Relaxed structures: I23 Bi12GeO20(110) on Ia-3 Dy2O3(110)

1 cell of Bi12GeO20(110) on 1 of Dy2O3(110), with [1-11] along [1-1-1]; the film is strained by +4.5% and +4.5% in the plane and −2.7% along its normal. The learned potential PET-MAD placed the film on the substrate, for up to three pairs of terminations. DFT then relaxed up to 6 Å on each side of the interface, with the rest of the substrate held and the rest of the film rigid, and the same atoms of each slab alone.

The strained slab of I23 Bi12GeO20(110) alone (36 Bi, 3 Ge and 60 O atoms), relaxed in r2SCAN+rVV10:
99
Lattice="9.1537 0 0 -3.0512 8.6302 0 0 0 33.6" pbc="T T F"
Bi 6.367 5.44 6.799
O -2.185 7.654 7.037
O 1.203 5.5 7.208
O 7.525 1.042 7.436
O 4.638 6.252 7.533
Bi 5.428 1.568 7.747
Bi -0.02 7.257 7.779
O 6.032 3.562 8.03
O -1.33 5.635 8.416
O 3.222 2.109 8.512
Bi 2.758 5.149 8.514
Bi 5.43 8.204 8.474
Bi -0.545 3.483 8.775
O 2.478 7.221 9.059
O 0.567 1.417 9.606
Ge 2.332 1.35 9.793
O 5.789 1.276 9.829
O -0.324 8.195 9.841
O 0.997 4.579 9.852
O 7.607 3.614 10.632
Bi 5.504 3.216 10.85
Bi 2.36 7.933 10.992
Bi -1.77 6.507 11.174
O 2.736 2.058 11.354
O 4.475 7.935 11.465
O 2.906 5.629 11.678
Bi 1.274 4.327 11.967
Bi 8.473 1.048 12.144
O -0.04 6.12 12.283
O 6.048 5.247 12.444
O 5.936 1.984 12.49
O -2.037 8.249 12.539
Bi 2.898 0.607 13.232
Bi 4.397 6.026 13.408
O 4.085 3.913 14.082
O 7.728 0.715 14.161
O 1.617 1.907 14.194
O 1.411 5.096 14.343
Bi 5.999 2.81 14.503
Bi -0.713 5.731 14.661
O -0.137 7.723 14.986
O 4.689 1.312 15.165
O 5.901 6.37 15.348
Bi 2.367 3.639 15.49
Bi 2.337 7.954 15.722
Bi -0.108 0.679 15.76
O -0.249 2.84 15.989
O 3.47 5.521 16.712
O 7.09 0.339 16.768
O -0.308 5.575 16.816
Ge 5.242 5.579 16.796
O 5.779 3.889 16.887
O 1.441 8.114 17.6
Bi -0.64 7.522 17.838
Bi -0.696 3.627 17.869
Bi 4.369 2.216 18.098
O 5.762 6.46 18.25
O 1.41 3.623 18.436
O -0.088 1.219 18.609
Bi 7.376 0.012 18.923
Bi 2.371 5.363 19.1
O 6.063 1.805 19.239
O 2.997 0.932 19.4
O -0.166 6.299 19.446
O 4.066 3.934 19.495
Bi 5.949 4.922 20.189
Bi 1.345 1.71 20.364
O -2.017 8.228 21.038
O 1.625 5.03 21.117
O 4.668 6.222 21.151
O 7.514 0.78 21.299
Bi -0.104 7.125 21.459
Bi 5.39 1.415 21.617
O 6.07 3.393 21.902
O 2.754 2.043 22.244
O -1.423 5.645 22.154
Bi 5.41 7.907 22.415
Bi -0.721 3.644 22.608
Bi 2.928 5.034 22.759
O 2.609 7.151 22.957
O 5.725 1.239 23.737
O 0.419 1.183 23.764
Ge 2.227 1.422 23.806
O 1.007 4.659 23.781
O -0.164 8.413 23.973
O 7.716 3.485 24.541
Bi 2.153 8.052 24.818
O 2.653 2.507 25.086
Bi 5.657 3.094 25.076
Bi -1.49 6.63 25.136
O 4.422 8.025 25.209
O 3.087 5.649 25.584
Bi 8.565 1.185 25.827
Bi 1.406 4.411 25.868
O 6.09 5.234 26.038
O 0.205 6.201 26.189
O 6.5 1.754 26.403
O -2.539 7.906 26.563
Bi 4.749 6.582 26.817

The interface (36 Bi, 40 Dy, 3 Ge and 120 O atoms), relaxed in r2SCAN+rVV10:
199
Lattice="9.1537 0 0 -3.0512 8.6302 0 0 0 51.84" pbc="T T F"
O 5.145 0.819 6.509
O 5.414 7.994 6.52
Dy 1.732 5.115 6.552
O 3.921 5.131 6.591
O -0.434 5.513 6.717
Dy 4.372 2.923 6.754
O 2.042 3.065 6.841
Dy -1.75 7.255 6.77
Dy 7.298 1.181 6.931
O 6.482 3.267 6.905
Dy 4.388 6.594 8.134
O -0.758 8.537 8.139
O 2.034 6.392 8.265
O -0.49 2.267 8.423
Dy -1.495 4.277 8.389
O 6.594 6.322 8.542
Dy 1.499 8.612 8.455
Dy 1.683 2.012 8.741
O 6.784 0.093 8.79
O 4.015 2.174 8.78
O 6.587 3.245 10.204
O 4.064 5.603 10.181
Dy -1.329 7.393 10.156
O -0.474 5.253 10.287
Dy 7.806 1.363 10.367
Dy 1.725 5.671 10.383
O 0.847 0.788 10.543
O 2.048 3.466 10.453
O 0.833 7.826 10.526
Dy 4.392 3.39 10.605
O 3.904 8.624 11.918
Dy 7.432 4.454 11.997
O -2.324 6.708 12.006
O 3.779 1.839 12.149
Dy 1.526 2.158 12.238
Dy 4.577 6.473 12.238
O -0.727 2.476 12.326
O 2.324 6.237 12.469
Dy 1.722 8.491 12.478
O 5.25 4.321 12.557
Dy 7.825 0.94 13.865
O 2.199 3.51 13.941
O 0.997 0.856 14.029
O -0.852 5.114 13.951
Dy 4.38 2.958 14.106
Dy -1.722 7.273 14.106
O 0.475 7.698 14.183
O 5.628 1.086 14.271
Dy 1.329 5.533 14.347
O 5.106 7.374 14.261
O 8.157 2.112 15.743
Dy 1.329 2.297 15.734
O 5.375 4.233 15.655
O 2.577 6.612 15.886
Dy 4.577 0 15.975
Dy -1.526 4.315 15.975
O 3.526 2.018 16.063
Dy 4.774 6.334 16.215
O -2.054 6.518 16.206
O 0.727 4.397 16.294
Dy 4.774 3.097 17.602
O 0.997 1.256 17.688
O 0.475 7.545 17.678
O 5.628 0.932 17.766
Dy 7.825 1.357 17.843
Dy 1.722 5.672 17.843
O 5.106 7.774 17.92
O 6.955 3.516 17.998
O 3.904 5.12 18.008
Dy -1.722 7.691 18.084
Dy 4.355 0.145 19.425
O 0.853 4.298 19.379
O 3.768 2.393 19.468
Dy 1.522 2.154 19.732
O 6.817 6.169 19.65
Dy 4.579 6.478 19.748
O 2.338 6.809 19.772
O 8.419 1.902 19.93
Dy -1.316 4.185 19.919
O -0.879 8.608 20.088
O 5.247 0.797 21.326
Dy 1.817 5.272 21.327
O 4.092 5.192 21.517
Dy 4.416 3.001 21.577
O 5.215 7.783 21.604
O 2.114 3.087 21.719
O 6.643 3.379 21.664
O -0.411 5.476 21.693
Dy -1.772 7.26 21.672
Dy 7.445 1.215 21.838
O 2.13 6.479 23.107
Dy 1.403 8.523 23.116
O -0.356 2.26 23.155
O -0.839 8.547 23.169
Dy -1.208 4.271 23.285
Dy 4.292 6.735 23.4
Dy 1.757 1.968 23.609
O 4.052 2.094 23.587
O 6.481 5.905 23.692
O 6.511 0.28 23.818
Bi 6.088 2.208 25.063
O -0.637 4.379 25.406
O 4.69 6.768 25.618
O 1.655 2.255 25.794
Bi 6.809 6.021 25.93
O 7.641 1.484 26.302
Bi 2.966 0.265 26.428
O 4.723 1.449 26.476
O 5.918 4.218 26.542
Bi 0.021 2.98 26.873
O 1.243 7.253 27.086
Bi 4.161 8.057 27.222
Bi 3.806 4.23 27.276
O -2.881 8.275 27.57
O 1.52 4.57 28.213
O 4.359 6.005 28.311
O 2.66 0.809 28.402
Ge 0.821 6.183 28.415
O -0.945 6.041 28.563
O 4.362 3.296 29.074
Bi 4.665 1.21 29.422
Bi -2.142 8.412 29.498
Bi 7.114 4.164 29.608
O 0.218 1.812 29.94
O 1.483 6.867 29.906
O 4.631 8.183 30.131
Bi 3.992 6.207 30.456
Bi 1.552 3.271 30.634
O 6.12 5.566 30.773
O 6.319 2.385 30.934
O 3.28 1.191 30.98
O -0.36 4.393 31.029
Bi -0.057 6.498 31.722
Bi 7.604 1.087 31.898
O 5.716 0.089 32.572
O 1.486 2.457 32.651
O 1.596 5.723 32.684
O 4.671 6.593 32.832
Bi 4.037 1.525 32.993
Bi 5.977 4.802 33.151
O -1.49 6.008 33.476
O 0.011 8.421 33.654
O 7.427 2.621 33.838
Bi 2.979 7.008 33.98
Bi 1.013 3.688 34.25
Bi -2.096 8.418 34.212
O 3.098 4.276 34.478
O 7.437 0.045 35.201
O 1.345 1.73 35.258
Ge 6.901 1.735 35.286
O 5.695 5.131 35.306
O 5.129 1.678 35.377
O -1.648 7.626 36.09
Bi -1.511 5.468 36.328
Bi 3.989 4.116 36.359
Bi 0.97 8.421 36.588
O 7.557 2.519 36.74
O 3.282 6.101 36.925
O 1.516 3.887 37.099
Bi 0.941 1.892 37.413
Bi 4.603 7.586 37.59
O 3.069 1.251 37.729
O 6.331 5.506 37.936
O 0.217 6.7 37.89
O 5.742 0.078 37.985
Bi 6.046 2.183 38.678
Bi 1.501 5.402 38.854
O -0.387 4.404 39.528
O 7.698 1.408 39.64
O 4.537 6.772 39.607
O 1.619 2.277 39.789
Bi -2.065 5.84 39.949
Bi 2.926 0.487 40.107
O 4.564 1.787 40.392
O 6.133 4.104 40.644
O 1.345 6.841 40.733
Bi -0.114 2.67 40.904
Bi 4.013 4.099 41.098
Bi 4.107 8.002 41.248
O -2.945 8.407 41.447
O 2.648 0.744 42.226
O 1.313 4.353 42.253
Ge 0.935 6.137 42.296
O 4.394 6.066 42.271
O -0.83 6.213 42.463
O 4.102 3.37 43.031
Bi -1.943 8.277 43.308
Bi 4.419 1.298 43.565
Bi 7.085 4.369 43.626
O 1.816 6.901 43.575
O 0.327 1.777 43.699
O 4.634 8.356 44.074
Bi 1.651 3.403 44.317
Bi 4.027 6.36 44.357
O 6.293 2.419 44.528
O 6.115 5.824 44.679
O 2.875 1.646 44.892
O -0.517 3.805 45.053
Bi 8.01 1.605 45.307
